Relaxed structures from a DFT study of interstitial H near the interface of HfO2 on Si(001)

They can include metastable forms and reference structures, such as a clean host or a free molecule. Learned potentials proposed many of the starting structures, and made any amorphous part.

A periodic cell (H5Hf39O90Si104, net moment 1 μB), relaxed in r2SCAN:
238
Lattice="10.8885 0 0 0 10.8885 0 -0.3885 -0.5417 31.6355" pbc="T T T"
O 1.319 9.32 0.152
O 1.188 4.121 0.263
Si 7.634 8.357 0.368
Si 0.157 10.458 0.395
Si 5.355 10.689 0.415
Si 2.405 3.049 0.523
Si 10.869 5.165 0.644
Si 7.442 3.155 0.721
Si 5.824 4.949 0.715
Si 2.388 8.193 0.672
Si 1.237 1.289 1.665
Si 9.321 9.45 1.678
Si 6.535 1.31 1.825
Si 9.302 3.998 1.91
Si 3.97 4.077 1.913
Si 6.694 6.769 1.883
Si 3.925 9.474 1.863
Si 1.141 6.72 1.958
Si 8.008 -0.049 3.094
Si 10.724 2.574 3.13
Si 2.548 -0.013 3.16
Si 5.278 8.097 3.213
Si 10.623 8.123 3.183
Si 5.212 2.626 3.263
Si 2.584 5.412 3.259
Si 8.048 5.442 3.28
Si 9.351 1.272 4.523
Si 1.187 3.986 4.516
Si 6.621 4.03 4.55
Si 1.152 9.493 4.501
Si 6.662 9.486 4.512
Si 3.872 1.285 4.612
Si 3.909 6.774 4.607
Si 9.381 6.776 4.638
Si 5.287 -0.073 5.904
Si 10.693 -0.07 5.905
Si 2.521 2.663 5.937
Si 7.996 2.656 5.883
Si 5.265 5.379 5.931
Si 10.753 5.37 5.913
Si 2.512 8.137 5.9
Si 7.984 8.137 5.929
Si 9.355 4.02 7.241
Si 1.155 1.298 7.268
Si 6.637 1.298 7.272
Si 3.896 4.023 7.298
Si 1.198 6.744 7.291
Si 6.631 6.754 7.264
Si 3.904 9.466 7.253
Si 9.349 9.473 7.301
Si 2.541 -0.059 8.596
Si 5.272 2.655 8.641
Si 10.694 2.669 8.615
Si 8.01 5.395 8.597
Si 5.248 8.087 8.611
Si 10.707 8.097 8.65
Si 7.984 -0.058 8.659
Si 2.55 5.388 8.67
Si 3.876 1.285 9.978
Si 9.356 1.326 9.997
Si 1.15 4.015 10
Si 6.655 4.051 9.961
Si 3.932 6.743 10.023
Si 9.35 6.721 10.011
Si 6.598 9.433 9.981
Si 1.208 9.471 9.976
Si 5.213 -0.104 11.322
Si -0.139 -0.033 11.321
Si 2.504 2.637 11.341
Si 8.017 2.728 11.336
Si 7.94 8.05 11.347
Si 5.303 5.364 11.365
Si 10.713 5.378 11.399
Si 2.561 8.118 11.352
Si 6.584 1.338 12.547
Si 9.35 9.466 12.568
Si 3.885 3.997 12.657
Si 1.243 6.741 12.717
Si 1.184 1.297 12.78
Si 9.363 4.032 12.804
Si 6.621 6.692 12.804
Si 3.881 9.454 12.776
Si 7.98 0.006 13.796
Si 5.132 2.506 13.949
Si 10.712 8.152 13.94
Si 2.651 5.378 14.084
Si 5.227 8.064 14.13
Si 2.534 -0.06 14.178
Si -0.118 2.7 14.171
Si 8.047 5.398 14.218
H 5.997 3.459 14.827
Si 6.685 9.569 15.16
Si 9.231 1.292 15.276
Si 9.505 6.793 15.401
Si 1.134 9.401 15.427
Si 1.321 4.075 15.523
Si 3.938 1.26 15.563
Si 3.951 6.684 15.612
Si 7.076 4.347 16.099
Si 8.12 8.331 16.452
Si 10.337 10.593 16.548
Si 2.017 7.594 16.639
Si 5.558 -0.021 16.745
Si 0.353 5.862 16.711
Si 7.768 2.25 16.869
Si 2.953 2.972 16.887
Si 5.192 5.259 17.166
O 9.187 9.487 17.204
O 6.62 1.121 17.317
O 6.989 7.649 17.363
O 4.108 4.011 17.525
O 10.606 0.438 18.002
H 2.222 8.025 18.04
O 5.005 9.9 17.968
H 8.571 2.53 18.076
O -0.01 5.436 18.227
O 2.393 2.349 18.294
O 5.63 5.851 18.632
Hf 5.972 8.027 19.07
Hf 9.242 10.247 19.301
O 7.729 9.004 19.421
Hf 1.005 1.425 19.452
O 1.677 10.32 19.533
O 3.895 7.93 19.605
Hf 3.675 10.025 19.706
O 10.582 2.862 19.782
O 8.088 0.901 19.899
O 4.348 1.083 19.947
O 8.568 6.176 19.857
O 5.986 3.054 20.028
Hf 10.107 4.882 19.965
Hf 3.96 3.186 20.221
O 10.129 8.765 20.298
O 2.498 4.579 20.484
Hf 6.832 4.985 20.479
O 5.492 9.742 20.628
O 8.507 3.795 20.661
O 10.497 0.402 20.775
Hf 6.255 0.895 20.791
O 6.523 7.172 20.795
O 2.091 1.99 21.066
O 4.823 5.079 21.099
Hf 3.337 6.635 21.145
Hf 8.399 7.882 21.187
Hf 9.212 2.028 21.384
O 0.35 5.298 21.536
Hf 0.862 9.602 21.477
O 1.521 7.666 21.585
O 2.948 10.094 21.634
O 7.62 9.921 21.901
O 7.31 1.96 22.192
O 4.062 2.887 22.25
Hf 1.661 3.829 22.279
O 4.408 7.688 22.348
O 9.142 6.365 22.42
O 6.913 4.946 22.518
O -0.221 2.846 22.56
O 5.248 0.476 22.658
Hf 3.204 0.884 22.751
O 10.177 8.755 22.84
Hf 5.707 9.116 22.762
O 3.029 5.449 22.94
Hf 0.163 6.784 23.001
Hf 5.016 4.547 23.24
O 1.073 -0.229 23.266
O 7.432 7.987 23.268
O 9.23 0.792 23.398
O 2.043 2.281 23.68
Hf 8.625 9.78 23.729
Hf 7.847 6.029 24.028
Hf 0.214 1.5 24.09
Hf 6.786 1.506 24.103
O 0.861 5.061 24.062
O 1.636 7.75 24.349
O 5.986 3.263 24.425
O 6.683 10.375 24.448
O 3.305 -0.233 24.498
O 5.736 6.015 24.518
O 9.939 6.677 24.843
O 4.976 8.608 24.759
Hf 2.617 6.014 24.955
O 3.67 4.264 25.096
O 8.554 4.437 25.221
Hf 1.663 9.596 25.272
O 0.26 2.88 25.544
O 5.132 1.35 25.6
O 8.873 9.633 25.715
O 0.728 0.418 25.797
O 8.005 1.53 25.769
Hf 10.524 4.822 25.773
O 7.659 7.057 25.857
Hf 4.789 10.29 25.901
Hf 5.681 7.272 26.105
Hf 4.395 3.015 26.407
O 3.667 6.851 26.492
O 1.418 5.679 26.554
Hf 9.417 7.786 26.58
O 0.356 8.726 26.737
O 3.058 9.504 26.79
Hf 7.808 3.301 26.852
O 5.951 4.205 26.902
O 6.234 9.21 27.058
Hf 8.018 -0.123 27.319
O 2.519 2.709 27.341
Hf 0.488 1.842 27.363
O 9.785 3.397 27.362
O 9.902 6.007 27.517
O 4.504 0.332 27.946
O 9.827 0.513 27.871
O 7.101 1.71 28.022
Hf 2.352 6.686 28.129
O 6.124 6.742 28.115
O 8.905 8.914 28.222
O 1.443 0.236 28.553
O 7.837 4.333 28.748
O 3.689 5.299 28.678
Hf -0.061 9.736 28.691
O 4.743 2.961 28.765
Hf 3.129 9.945 28.815
Hf 5.871 4.901 28.886
Hf 10.105 4.639 29.023
O 1.646 8.479 29.007
O 0.544 2.99 29.093
O 6.941 -0.435 29.2
Hf 2.521 3.631 29.155
O 1.214 5.382 29.188
O 4.373 8.436 29.232
Hf 6.359 8.487 29.181
Hf 5.644 1.176 29.283
O 7.484 7.338 30.476
O 10.213 10.242 30.518
O 4.422 -0.046 30.64
O 2.786 2.418 30.728
O 5.356 4.854 30.799
H 7.262 2.279 30.874
O 9.773 5.115 30.918
H 2.652 6.975 31.151
O 6.082 8.996 31.564

A periodic cell (H5Hf39O90Si104, net moment 1 μB), relaxed in r2SCAN:
238
Lattice="10.8885 0 0 0 10.8885 0 -0.3885 -0.5417 31.6355" pbc="T T T"
O 1.322 9.307 0.152
O 1.192 4.109 0.261
Si 7.637 8.345 0.363
Si 0.162 10.446 0.397
Si 5.36 10.682 0.415
Si 2.41 3.036 0.518
Si 10.873 5.152 0.646
Si 7.449 3.142 0.719
Si 5.829 4.936 0.714
Si 2.393 8.181 0.669
Si 1.245 1.275 1.664
Si 9.327 9.434 1.676
Si 6.543 1.297 1.826
Si 9.308 3.982 1.912
Si 3.977 4.06 1.911
Si 6.702 6.755 1.881
Si 3.932 9.46 1.86
Si 1.15 6.705 1.957
Si 10.731 2.557 3.129
Si 8.016 10.821 3.092
Si 2.556 -0.029 3.16
Si 5.285 8.08 3.21
Si 10.63 8.107 3.182
Si 5.219 2.611 3.263
Si 2.591 5.394 3.257
Si 8.055 5.426 3.281
Si 9.36 1.251 4.52
Si 1.196 3.967 4.515
Si 1.16 9.475 4.5
Si 6.671 9.467 4.51
Si 3.882 1.266 4.612
Si 6.628 4.012 4.552
Si 3.918 6.754 4.604
Si 9.39 6.757 4.638
Si 5.296 -0.095 5.902
Si 10.702 -0.09 5.905
Si 2.531 2.645 5.936
Si 8.002 2.63 5.879
Si 10.763 5.348 5.912
Si 5.272 5.362 5.933
Si 2.521 8.115 5.897
Si 7.993 8.118 5.929
Si 9.362 3.993 7.232
Si 3.916 9.44 7.249
Si 1.167 1.277 7.267
Si 6.647 1.272 7.273
Si 3.905 4.003 7.299
Si 1.21 6.721 7.29
Si 6.641 6.736 7.267
Si 9.358 9.452 7.303
Si 2.555 -0.086 8.589
Si 5.283 2.631 8.639
Si 10.701 2.648 8.609
Si 8.017 5.363 8.59
Si 5.26 8.069 8.618
Si 10.716 8.072 8.647
Si 7.994 -0.085 8.667
Si 2.561 5.368 8.675
Si 3.888 1.257 9.971
Si 9.369 1.305 9.996
Si 1.151 3.994 9.996
Si 6.664 4.025 9.963
Si 3.951 6.718 10.029
Si 9.36 6.685 9.998
Si 1.223 9.445 9.969
Si 6.608 9.408 10.001
Si -0.13 -0.065 11.31
Si 5.233 -0.105 11.338
Si 2.502 2.603 11.317
Si 8.035 2.708 11.337
Si 7.945 7.987 11.343
Si 2.578 8.098 11.349
Si 5.304 5.32 11.376
Si 10.721 5.358 11.402
Si 9.372 9.4 12.533
Si 6.617 1.331 12.571
Si 3.881 3.929 12.643
Si 1.267 6.714 12.712
Si 1.194 1.27 12.764
Si 9.37 4.015 12.817
Si 6.633 6.636 12.828
Si 3.897 9.437 12.773
Si 8.016 -0.06 13.757
Si -0.14 8.14 13.93
Si 5.231 2.542 14.02
Si 2.667 5.336 14.064
Si 5.242 8.034 14.119
Si 2.559 -0.059 14.17
Si -0.097 2.682 14.156
Si 8.065 5.362 14.275
H 5.873 3.748 14.64
Si 6.696 9.54 15.147
Si 9.267 1.237 15.224
Si 9.539 6.803 15.393
Si 1.157 9.4 15.425
Si 1.327 4.064 15.523
Si 3.959 1.268 15.564
Si 3.97 6.651 15.591
Si 7.35 2.094 16.211
Si 7.248 4.422 16.349
Si 8.132 8.319 16.459
Si 2.05 7.582 16.623
Si 10.348 10.579 16.562
Si 5.529 -0.08 16.735
Si 0.376 5.867 16.71
Si 2.956 2.967 16.888
Si 5.197 5.255 17.186
O 9.193 9.482 17.209
O 6.623 1.062 17.308
H 8.252 4.885 17.367
O 7.01 7.629 17.376
O 4.116 4.005 17.52
O 10.597 0.45 18.002
H 2.27 8.011 18.022
O 4.99 9.856 17.968
O 0.015 5.467 18.233
O 2.389 2.358 18.297
O 5.601 5.871 18.653
Hf 5.965 8.035 19.072
Hf 9.22 10.277 19.298
O 7.712 9.029 19.416
Hf 0.995 1.442 19.453
O 1.667 10.335 19.534
O 3.885 7.942 19.618
Hf 3.664 10.035 19.716
O 10.569 2.883 19.762
O 8.079 0.947 19.874
O 4.347 1.094 19.932
O 8.568 6.204 19.864
O 5.975 3.076 20.039
Hf 10.105 4.906 19.957
Hf 3.951 3.199 20.226
O 10.115 8.793 20.292
O 2.492 4.593 20.486
Hf 6.825 5.007 20.491
O 5.484 9.759 20.63
O 8.501 3.82 20.652
O 10.482 0.425 20.772
Hf 6.251 0.913 20.783
O 6.518 7.192 20.803
O 2.083 2.003 21.065
O 4.815 5.097 21.113
Hf 3.328 6.649 21.152
Hf 8.397 7.905 21.188
Hf 9.201 2.054 21.373
O 0.341 5.312 21.535
Hf 0.847 9.618 21.474
O 1.509 7.684 21.587
O 2.938 10.11 21.638
O 7.62 9.944 21.893
O 7.305 1.977 22.186
O 4.049 2.901 22.253
Hf 1.654 3.843 22.281
O 9.133 6.383 22.424
O 4.398 7.706 22.354
O 6.909 4.959 22.524
O -0.229 2.86 22.553
O 5.241 0.495 22.655
Hf 3.196 0.899 22.756
O 10.166 8.769 22.836
Hf 5.701 9.133 22.759
O 3.018 5.463 22.945
Hf 0.155 6.798 23.002
Hf 5.008 4.56 23.245
O 1.06 -0.215 23.265
O 7.426 8.008 23.268
O 9.214 0.811 23.404
O 2.032 2.295 23.68
Hf 8.618 9.797 23.731
Hf 7.84 6.047 24.031
Hf 0.202 1.514 24.088
Hf 6.784 1.52 24.098
O 0.85 5.073 24.062
O 5.981 3.274 24.424
O 1.627 7.763 24.351
O 6.675 10.389 24.443
O 3.295 -0.218 24.5
O 5.729 6.03 24.52
O 9.931 6.691 24.846
O 4.969 8.624 24.761
Hf 2.607 6.026 24.958
O 3.665 4.278 25.099
O 8.545 4.451 25.223
Hf 1.654 9.609 25.273
O 0.249 2.892 25.544
O 5.127 1.363 25.601
O 8.866 9.646 25.716
O 0.718 0.431 25.796
O 7.995 1.541 25.772
Hf 10.515 4.834 25.774
O 7.65 7.072 25.859
Hf 4.782 10.303 25.903
Hf 5.672 7.287 26.105
Hf 4.388 3.025 26.411
O 3.658 6.863 26.494
O 1.409 5.689 26.557
Hf 9.408 7.798 26.582
O 0.347 8.739 26.738
O 3.052 9.517 26.79
Hf 7.801 3.312 26.853
O 5.946 4.216 26.903
O 6.228 9.224 27.059
Hf 8.01 -0.111 27.322
O 2.511 2.72 27.341
Hf 0.481 1.852 27.363
O 9.778 3.407 27.363
O 9.894 6.019 27.52
O 4.498 0.342 27.949
O 9.82 0.524 27.875
O 7.095 1.721 28.027
Hf 2.345 6.694 28.132
O 6.117 6.752 28.114
O 8.896 8.925 28.224
O 1.437 0.244 28.552
O 7.831 4.343 28.75
O 3.683 5.307 28.681
Hf -0.066 9.745 28.689
O 4.736 2.969 28.76
Hf 3.125 9.953 28.816
Hf 5.866 4.91 28.886
Hf 10.098 4.647 29.024
O 1.642 8.486 29.006
O 0.538 2.998 29.094
O 6.935 -0.426 29.202
Hf 2.515 3.637 29.156
O 1.208 5.389 29.191
O 4.371 8.446 29.231
Hf 6.358 8.495 29.182
Hf 5.637 1.185 29.287
O 7.482 7.331 30.469
O 10.216 10.237 30.522
O 4.424 -0.045 30.646
O 2.786 2.411 30.72
O 5.353 4.846 30.8
H 7.271 2.267 30.873
O 9.772 5.107 30.924
H 2.654 6.965 31.145
O 6.087 8.989 31.559

A periodic cell (H5Hf39O90Si104, charge +1), relaxed in r2SCAN:
238
Lattice="10.8885 0 0 0 10.8885 0 -0.3885 -0.5417 31.6355" pbc="T T T"
O 1.329 9.353 0.156
O 1.19 4.148 0.27
Si 7.641 8.383 0.377
Si 0.159 10.483 0.395
Si 5.361 10.711 0.419
Si 2.405 3.074 0.531
Si 10.868 5.191 0.642
Si 7.447 3.181 0.723
Si 5.829 4.974 0.715
Si 2.393 8.22 0.674
Si 1.235 1.316 1.666
Si 9.326 9.48 1.684
Si 6.536 1.34 1.829
Si 9.302 4.027 1.914
Si 3.973 4.109 1.915
Si 6.695 6.796 1.886
Si 3.928 9.501 1.866
Si 1.139 6.75 1.956
Si 8.012 -0.016 3.095
Si 10.725 2.604 3.13
Si 2.55 0.017 3.16
Si 5.281 8.126 3.214
Si 10.627 8.155 3.186
Si 5.215 2.661 3.265
Si 2.586 5.446 3.256
Si 8.051 5.473 3.282
Si 9.352 1.306 4.524
Si 1.189 4.02 4.511
Si 1.154 9.527 4.502
Si 6.665 9.52 4.51
Si 3.873 1.319 4.609
Si 6.623 4.066 4.554
Si 3.909 6.809 4.606
Si 9.381 6.809 4.638
Si 5.29 -0.037 5.899
Si 10.695 -0.035 5.905
Si 2.521 2.699 5.931
Si 7.998 2.691 5.883
Si 5.266 5.421 5.932
Si 10.757 5.404 5.908
Si 2.514 8.174 5.9
Si 7.986 8.174 5.927
Si 9.357 4.06 7.237
Si 3.903 9.51 7.249
Si 1.156 1.337 7.265
Si 6.64 1.332 7.269
Si 3.897 4.059 7.289
Si 1.198 6.782 7.286
Si 6.628 6.803 7.268
Si 9.348 9.508 7.3
Si 2.541 -0.018 8.595
Si 5.271 2.691 8.629
Si 10.689 2.703 8.612
Si 8.012 5.439 8.587
Si 10.707 8.134 8.645
Si 5.252 8.151 8.616
Si 7.986 -0.022 8.66
Si 2.553 5.425 8.659
Si 6.666 4.077 9.939
Si 3.887 1.323 9.975
Si 9.36 1.355 9.999
Si 1.143 4.063 9.987
Si 3.922 6.798 10.005
Si 9.344 6.766 10.005
Si 1.208 9.51 9.969
Si 6.595 9.497 10.005
Si -0.133 -0.003 11.326
Si 2.48 2.65 11.322
Si 8.026 2.768 11.327
Si 5.355 5.448 11.321
Si 7.942 8.1 11.349
Si 2.555 8.164 11.349
Si 5.206 -0.039 11.362
Si 10.706 5.421 11.387
Si 3.721 4.257 12.477
Si 6.598 1.413 12.581
Si 9.34 9.513 12.581
Si 1.194 6.818 12.702
Si 1.185 1.323 12.798
Si 9.368 4.063 12.785
Si 6.633 6.744 12.816
Si 3.88 9.481 12.779
H 4.326 3.336 13.644
Si 7.984 0.053 13.818
Si 10.663 8.175 13.964
Si 2.582 5.487 14.092
Si 5.222 8.094 14.14
Si 2.548 -0.042 14.184
Si -0.134 2.727 14.164
Si 8.013 5.374 14.201
Si 5.475 2.502 14.333
Si 6.699 9.579 15.161
Si 9.254 1.311 15.313
Si 9.483 6.76 15.42
Si 1.126 9.414 15.436
Si 1.317 4.079 15.495
Si 3.961 1.23 15.625
Si 3.936 6.729 15.63
Si 6.659 4.043 15.668
Si 8.122 8.324 16.453
Si 10.337 10.587 16.574
Si 0.353 5.849 16.722
Si 1.996 7.61 16.661
Si 5.584 -0.058 16.788
Si 7.724 2.267 16.835
Si 2.91 2.949 16.882
Si 5.135 5.202 17.116
O 9.188 9.471 17.201
O 6.655 1.091 17.338
O 6.972 7.633 17.325
O 4.024 4.01 17.532
O 10.588 0.418 18.028
H 8.414 2.808 18.028
O 5.029 9.854 17.985
H 2.19 8.038 18.064
O 2.316 2.3 18.245
O -0.006 5.393 18.223
O 5.71 5.756 18.537
Hf 5.976 7.985 19.054
Hf 9.234 10.223 19.324
O 7.724 8.97 19.401
Hf 1.004 1.392 19.479
O 1.677 10.285 19.543
O 3.91 7.879 19.584
Hf 3.679 9.99 19.729
O 10.579 2.831 19.787
O 8.581 6.136 19.841
O 8.092 0.894 19.883
O 4.351 1.05 19.921
O 5.993 3.012 20.029
Hf 10.12 4.85 19.982
Hf 3.969 3.158 20.26
O 10.122 8.733 20.31
O 2.498 4.545 20.492
Hf 6.844 4.942 20.472
O 5.498 9.705 20.631
O 8.52 3.77 20.682
O 10.493 0.37 20.789
Hf 6.26 0.866 20.787
O 6.527 7.113 20.756
O 2.108 1.964 21.072
O 4.829 5.047 21.076
Hf 3.343 6.607 21.152
Hf 8.391 7.845 21.18
Hf 9.215 1.997 21.4
O 0.36 5.279 21.545
Hf 0.864 9.573 21.49
O 1.532 7.642 21.585
O 2.958 10.062 21.644
O 7.638 9.902 21.879
O 7.31 1.929 22.19
O 4.077 2.861 22.268
Hf 1.665 3.811 22.297
O 4.429 7.661 22.338
O 9.149 6.348 22.414
O 6.917 4.933 22.511
O -0.214 2.825 22.562
O 5.247 0.448 22.651
Hf 3.202 0.854 22.771
Hf 5.708 9.106 22.77
O 3.044 5.427 22.942
O 10.198 8.739 22.856
Hf 0.171 6.767 23.009
Hf 5.032 4.529 23.25
O 7.432 7.968 23.245
O 1.089 -0.238 23.263
O 9.238 0.773 23.395
O 2.048 2.263 23.688
Hf 8.633 9.761 23.724
Hf 7.854 6.014 24.028
Hf 0.218 1.482 24.101
Hf 6.79 1.489 24.107
O 0.871 5.042 24.064
O 6.012 3.255 24.428
O 1.647 7.732 24.35
O 6.694 10.354 24.436
O 3.307 -0.256 24.507
O 5.744 6.002 24.519
O 9.944 6.661 24.841
O 4.979 8.596 24.76
Hf 2.628 5.995 24.96
O 3.682 4.245 25.1
O 8.56 4.425 25.216
Hf 1.665 9.574 25.285
O 0.265 2.865 25.549
O 5.132 1.336 25.588
O 8.887 9.623 25.709
O 0.734 0.4 25.802
O 8.012 1.517 25.764
Hf 10.528 4.807 25.776
O 7.664 7.054 25.845
Hf 4.792 10.277 25.91
Hf 5.687 7.261 26.106
Hf 4.396 2.995 26.419
O 3.672 6.839 26.493
O 1.422 5.665 26.554
Hf 9.421 7.776 26.581
O 0.365 8.705 26.746
Hf 7.807 3.295 26.848
O 3.064 9.489 26.799
O 5.949 4.198 26.902
O 6.243 9.204 27.054
Hf 8.025 -0.129 27.314
O 2.521 2.7 27.348
Hf 0.492 1.831 27.371
O 9.784 3.386 27.361
O 9.903 5.995 27.513
O 4.504 0.332 27.942
O 9.831 0.502 27.871
O 7.1 1.704 28.01
Hf 2.346 6.68 28.127
O 6.134 6.739 28.115
O 8.907 8.904 28.22
O 1.445 0.227 28.558
O 7.837 4.327 28.745
O 3.687 5.299 28.682
Hf -0.058 9.727 28.698
O 4.745 2.959 28.77
Hf 3.135 9.939 28.823
Hf 5.871 4.898 28.883
Hf 10.099 4.631 29.023
O 1.654 8.473 29.016
O 0.542 2.985 29.097
O 6.948 -0.435 29.196
Hf 2.518 3.632 29.158
O 1.211 5.378 29.188
O 4.393 8.447 29.245
Hf 6.376 8.487 29.179
Hf 5.648 1.173 29.279
O 7.496 7.357 30.49
O 10.206 10.252 30.519
O 4.427 -0.03 30.644
O 2.787 2.432 30.74
O 5.362 4.873 30.799
H 7.273 2.303 30.88
O 9.769 5.128 30.915
H 2.659 6.998 31.158
O 6.092 9.021 31.579

A periodic cell (H5Hf39O90Si104, charge +1), relaxed in r2SCAN:
238
Lattice="10.8885 0 0 0 10.8885 0 -0.3885 -0.5417 31.6355" pbc="T T T"
O 1.325 9.341 0.156
O 1.188 4.139 0.277
Si 7.639 8.377 0.376
Si 0.158 10.473 0.393
Si 5.362 10.708 0.419
Si 2.405 3.067 0.531
Si 10.866 5.183 0.645
Si 7.446 3.172 0.723
Si 5.827 4.964 0.713
Si 2.391 8.211 0.672
Si 1.234 1.306 1.665
Si 9.326 9.471 1.685
Si 6.536 1.332 1.832
Si 9.3 4.019 1.915
Si 3.973 4.098 1.917
Si 6.694 6.786 1.882
Si 3.926 9.494 1.863
Si 1.14 6.741 1.958
Si 8.012 -0.025 3.096
Si 10.722 2.593 3.128
Si 2.548 0.007 3.159
Si 5.277 8.113 3.209
Si 10.627 8.146 3.188
Si 5.215 2.651 3.269
Si 2.583 5.434 3.258
Si 8.047 5.464 3.281
Si 9.352 1.296 4.528
Si 1.184 4.007 4.511
Si 1.154 9.518 4.507
Si 6.663 9.503 4.503
Si 3.869 1.307 4.609
Si 6.624 4.056 4.558
Si 3.906 6.799 4.607
Si 9.378 6.799 4.638
Si 5.285 -0.061 5.888
Si 10.695 -0.043 5.911
Si 2.515 2.684 5.931
Si 8 2.682 5.889
Si 5.263 5.409 5.933
Si 10.749 5.389 5.906
Si 2.514 8.162 5.905
Si 7.986 8.167 5.927
Si 1.155 1.326 7.276
Si 6.638 1.302 7.251
Si 3.891 4.045 7.285
Si 9.362 4.046 7.251
Si 1.186 6.769 7.282
Si 6.628 6.792 7.264
Si 3.904 9.497 7.256
Si 9.347 9.5 7.304
Si 2.542 -0.032 8.602
Si 5.251 2.64 8.601
Si 10.702 2.698 8.633
Si 8.007 5.434 8.59
Si 5.264 8.139 8.619
Si 10.702 8.124 8.65
Si 7.988 -0.026 8.663
Si 2.532 5.403 8.654
Si 6.665 4.017 9.89
Si 3.872 1.31 9.994
Si 9.355 1.357 10.009
Si 1.163 4.041 10.024
Si 9.352 6.744 10.016
Si 3.887 6.814 9.984
Si 1.204 9.5 9.976
Si 6.59 9.501 10.011
Si 5.084 5.181 11.149
Si -0.127 0.003 11.326
Si 8.006 2.755 11.346
Si 7.989 8.141 11.338
Si 5.222 -0.028 11.373
Si 2.507 2.65 11.377
Si 10.72 5.413 11.403
Si 2.545 8.158 11.371
H 6.151 5.833 12.134
Si 6.577 1.43 12.623
Si 9.378 9.525 12.603
Si 3.875 3.984 12.749
Si 1.23 6.776 12.728
Si 1.174 1.322 12.802
Si 9.357 4.077 12.791
Si 3.872 9.502 12.777
Si 6.837 6.958 13.034
Si 7.991 0.064 13.813
Si 10.696 8.158 13.977
Si 5.282 2.697 14.135
Si 2.635 5.43 14.099
Si 2.54 -0.021 14.196
Si -0.139 2.739 14.173
Si 5.178 8.131 14.187
Si 8.063 5.372 14.294
Si 6.701 9.611 15.168
Si 9.239 1.331 15.317
Si 1.127 9.43 15.446
Si 1.313 4.097 15.52
Si 9.517 6.786 15.476
Si 3.97 1.308 15.563
Si 6.59 4.032 15.623
Si 3.922 6.719 15.653
Si 8.118 8.349 16.464
Si 10.33 -0.276 16.575
Si 2.004 7.638 16.679
Si 5.552 -0.005 16.765
Si 7.684 2.302 16.807
Si 0.381 5.871 16.761
Si 2.91 2.958 16.892
Si 5.14 5.206 17.122
O 9.179 9.499 17.205
O 6.632 1.121 17.335
O 6.957 7.659 17.32
O 4.022 4.023 17.553
O 10.586 0.437 18.03
H 8.381 2.857 17.993
O 4.993 9.897 17.956
H 2.213 8.077 18.075
O 2.335 2.307 18.266
O 0.025 5.413 18.261
O 5.727 5.762 18.539
Hf 5.974 8.003 19.058
Hf 9.232 10.239 19.326
O 7.726 8.98 19.398
Hf 1 1.405 19.481
O 1.671 10.297 19.542
O 3.91 7.891 19.581
Hf 3.674 10.005 19.716
O 10.575 2.843 19.791
O 8.58 6.147 19.838
O 8.088 0.908 19.882
O 4.341 1.063 19.929
O 5.987 3.019 20.029
Hf 10.118 4.861 19.998
Hf 3.958 3.17 20.244
O 10.121 8.744 20.306
O 2.492 4.555 20.494
Hf 6.84 4.953 20.463
O 5.498 9.72 20.612
O 8.513 3.78 20.685
O 10.489 0.38 20.792
Hf 6.254 0.888 20.78
O 6.526 7.127 20.754
O 2.1 1.973 21.077
O 4.825 5.059 21.068
Hf 3.34 6.616 21.149
Hf 8.395 7.853 21.178
Hf 9.212 2.008 21.401
Hf 0.863 9.581 21.486
O 0.362 5.284 21.557
O 1.53 7.65 21.584
O 2.956 10.071 21.638
O 7.638 9.903 21.877
O 7.307 1.939 22.189
O 4.068 2.874 22.261
Hf 1.67 3.816 22.302
O 4.427 7.673 22.332
O 9.149 6.353 22.411
O 6.912 4.945 22.506
O 5.247 0.457 22.645
O -0.215 2.832 22.565
Hf 3.203 0.863 22.762
Hf 5.709 9.114 22.761
O 3.045 5.439 22.942
O 10.194 8.744 22.853
Hf 0.171 6.774 23.011
Hf 5.03 4.535 23.242
O 7.431 7.973 23.245
O 1.084 -0.236 23.265
O 9.232 0.78 23.397
O 2.048 2.265 23.692
Hf 8.631 9.766 23.722
Hf 7.851 6.018 24.024
Hf 0.217 1.486 24.1
Hf 6.791 1.495 24.105
O 0.874 5.047 24.068
O 6.008 3.26 24.421
O 1.646 7.737 24.351
O 6.69 10.36 24.432
O 3.308 -0.251 24.502
O 5.741 6.005 24.517
O 9.942 6.665 24.841
O 4.98 8.6 24.755
Hf 2.628 6 24.96
O 3.679 4.249 25.098
O 8.558 4.429 25.216
Hf 1.665 9.581 25.279
O 0.262 2.869 25.549
O 5.133 1.341 25.587
O 8.883 9.627 25.708
O 0.734 0.406 25.802
O 8.009 1.521 25.766
Hf 10.527 4.811 25.775
O 7.662 7.056 25.844
Hf 4.793 10.281 25.902
Hf 5.685 7.265 26.102
Hf 4.393 2.999 26.416
O 3.671 6.844 26.495
O 1.421 5.668 26.555
Hf 9.419 7.779 26.578
O 0.362 8.711 26.743
Hf 7.806 3.298 26.847
O 3.065 9.493 26.794
O 5.947 4.199 26.901
O 6.242 9.208 27.052
Hf 8.023 -0.125 27.314
O 2.519 2.703 27.347
Hf 0.49 1.835 27.37
O 9.783 3.389 27.362
O 9.902 5.999 27.514
O 4.504 0.334 27.94
O 9.831 0.504 27.871
O 7.102 1.708 28.014
Hf 2.344 6.68 28.127
O 6.132 6.741 28.113
O 8.905 8.906 28.22
O 1.444 0.229 28.558
O 7.835 4.331 28.745
O 3.686 5.3 28.683
Hf -0.058 9.729 28.693
O 4.742 2.96 28.769
Hf 3.135 9.94 28.815
Hf 5.868 4.899 28.881
Hf 10.098 4.634 29.023
O 1.655 8.474 29.013
O 0.541 2.986 29.098
O 6.947 -0.434 29.195
Hf 2.518 3.632 29.157
O 1.209 5.379 29.19
O 4.396 8.454 29.248
Hf 6.378 8.488 29.175
Hf 5.646 1.175 29.277
O 7.494 7.355 30.488
O 10.207 10.245 30.518
O 4.431 -0.026 30.648
O 2.785 2.431 30.739
O 5.359 4.866 30.798
H 7.276 2.292 30.882
O 9.768 5.122 30.918
H 2.656 6.988 31.156
O 6.094 9.019 31.583
